Relaxed surfaces of TiV2C2 (R-3m)

Miller indices refer to the conventional cell with roughly a = 3.0 Å, c = 20.5 Å. A slab's termination, or an adsorbate's site, needn't be the most stable one. Unless it was free, the lattice is the bulk crystal's, which may come from another functional.

A (01-15) slab (12 C, 6 Ti and 12 V atoms), relaxed in r2SCAN:
30
Lattice="2.9574 0 0 1.4787 8.1787 0 0 0 26.0584" pbc="T T F"
C 2.957 4.429 7.44
C 2.957 1.282 7.518
Ti 1.478 2.857 7.579
V 1.478 5.705 7.597
V 1.479 0 7.849
V 2.957 4.397 9.572
C 1.478 3.058 9.694
Ti 2.957 1.519 9.767
C 2.957 8.112 9.794
V 1.479 6.744 9.969
V 1.478 3.072 11.725
Ti 1.479 0.159 11.937
C 2.957 1.726 11.895
C 1.479 6.763 11.976
V 2.958 5.42 12.155
V 2.957 1.739 13.904
C 1.479 0.396 14.082
Ti 1.479 6.999 14.121
C 2.958 5.433 14.163
V 1.479 4.087 14.333
V 1.479 0.415 16.089
Ti 2.958 5.64 16.291
C 1.479 7.226 16.265
C 1.479 4.101 16.364
V 2.958 2.762 16.486
V 1.479 7.159 18.209
V 1.479 1.454 18.462
Ti 1.479 4.302 18.479
C 2.958 5.877 18.541
C 2.958 2.73 18.618

A (0001) slab (4 C, 2 Ti and 4 V atoms), relaxed in r2SCAN:
10
Lattice="2.9574 0 0 -1.4787 2.5611 0 0 0 26.4237" pbc="T T F"
V 0 0 7.409
C 1.479 0.854 8.361
Ti 0 1.707 9.735
C 0 0 11.045
V 1.479 0.854 12.083
V 0 1.707 14.341
C 0 0 15.379
Ti 1.479 0.854 16.688
C 0 1.707 18.063
V 0 0 19.015

A (01-18) slab (12 C, 6 Ti and 12 V atoms), relaxed in r2SCAN:
30
Lattice="2.9574 0 0 0 9.763 0 0 0 24.7315" pbc="T T F"
C 1.479 4.676 7.41
V 0 3.398 7.462
Ti 0 6.231 7.82
C 1.479 7.785 8.017
V 0 9.008 8.434
V 1.479 1.469 9.215
C 0 2.849 9.298
Ti 1.479 4.416 9.643
C 0 5.937 9.914
V 1.479 7.263 10.102
V 0 9.45 11.018
C 1.479 1.054 11.134
Ti 0 2.6 11.449
C 1.479 4.137 11.76
V 0 5.487 11.893
V 1.479 7.677 12.839
C 0 9.027 12.971
Ti 1.479 0.801 13.283
C 0 2.347 13.598
V 1.479 3.714 13.713
V 0 5.901 14.629
C 1.479 7.227 14.818
Ti 0 8.748 15.089
C 1.479 0.552 15.434
V 0 1.932 15.516
V 1.479 4.156 16.298
C 0 5.379 16.715
Ti 1.479 6.933 16.912
V 1.479 0.003 17.269
C 0 8.487 17.321

A (0 1 -1 11) slab (14 C, 7 Ti and 14 V atoms), relaxed in r2SCAN:
35
Lattice="2.9574 0 0 1.4787 11.6987 0 0 0 25.6383" pbc="T T F"
V 2.957 2.902 7.456
C 1.479 4.157 7.621
Ti 2.957 5.608 8.278
C 1.479 7.101 8.731
V 1.479 0.689 8.943
C 2.957 1.976 9.178
V 2.957 8.254 9.31
Ti 1.479 3.502 9.773
C 2.957 4.97 10.293
V 1.479 10.288 10.441
V 1.479 6.247 10.69
C 2.957 11.63 10.72
Ti 2.957 1.428 11.295
C 1.479 2.895 11.829
V 2.957 8.255 11.946
V 2.957 4.205 12.167
C 1.479 9.587 12.28
Ti 2.957 11.062 12.819
C 2.957 0.838 13.359
V 1.479 6.22 13.471
V 1.479 2.17 13.692
C 2.957 7.53 13.809
Ti 1.479 8.997 14.344
V 2.957 4.178 14.948
C 2.957 10.494 14.918
V 2.957 0.137 15.198
C 1.479 5.455 15.346
Ti 2.957 6.923 15.865
V 1.479 2.171 16.328
C 1.479 8.449 16.46
V 2.957 9.736 16.696
C 2.957 3.324 16.907
Ti 1.479 4.817 17.36
C 2.957 6.268 18.017
V 1.479 7.523 18.182

A (01-15) slab (8 C, 4 Ti and 8 V atoms), relaxed in RPBE:
20
Lattice="2.9862 0 0 1.4931 8.2523 0 0 0 21.7648" pbc="T T F"
C 2.986 4.456 7.436
C 2.986 1.289 7.518
Ti 1.493 2.873 7.595
V 1.493 5.735 7.61
V 1.493 0.003 7.865
V 2.986 4.425 9.6
C 1.493 3.074 9.718
Ti 2.986 1.523 9.798
C 2.986 8.188 9.827
V 1.493 6.806 9.999
V 1.493 3.092 11.766
C 2.986 1.71 11.938
Ti 1.493 0.124 11.967
C 1.493 6.825 12.047
V 2.986 5.474 12.164
V 2.986 1.643 13.9
C 1.493 0.358 14.247
V 1.493 4.164 14.155
Ti 1.493 7.025 14.17
C 2.986 5.442 14.329

A (01-15) slab with N added as an adsorbate (16 C, 1 N, 8 Ti and 16 V atoms), relaxed in RPBE with the first 20 atoms held:
41
Lattice="5.9724 0 0 1.4931 8.2523 0 0 0 21.7648" pbc="T T F"
C 2.986 4.456 6.186
C 5.972 4.456 6.186
C 2.986 1.289 6.268
C 5.972 1.289 6.268
Ti 1.493 2.873 6.345
Ti 4.479 2.873 6.345
V 1.493 5.735 6.36
V 4.479 5.735 6.36
V 1.493 0.003 6.615
V 4.479 0.003 6.615
V 2.986 4.425 8.35
V 5.972 4.425 8.35
Ti 2.986 1.523 8.548
Ti 5.972 1.523 8.548
C 1.493 3.074 8.468
C 4.479 3.074 8.468
C 2.986 8.188 8.577
C 5.972 8.188 8.577
V 1.493 6.806 8.749
V 4.479 6.806 8.749
V 1.5 3.091 10.525
V 4.474 3.096 10.526
Ti 1.498 0.13 10.708
Ti 4.475 0.13 10.709
C 2.986 1.716 10.684
C 5.973 1.707 10.69
C 1.484 6.811 10.788
C 4.489 6.82 10.793
V 5.969 5.448 10.934
V 2.987 5.464 10.904
V 5.976 1.61 12.63
V 2.983 1.646 12.711
Ti 1.477 7.021 12.899
Ti 4.497 7.024 12.9
C 1.482 0.342 12.971
C 4.491 0.346 12.955
V 1.593 4.175 13.045
V 4.386 4.173 13.048
C 2.986 5.565 12.97
C 5.974 5.464 13.136
N 2.983 3.113 13.822
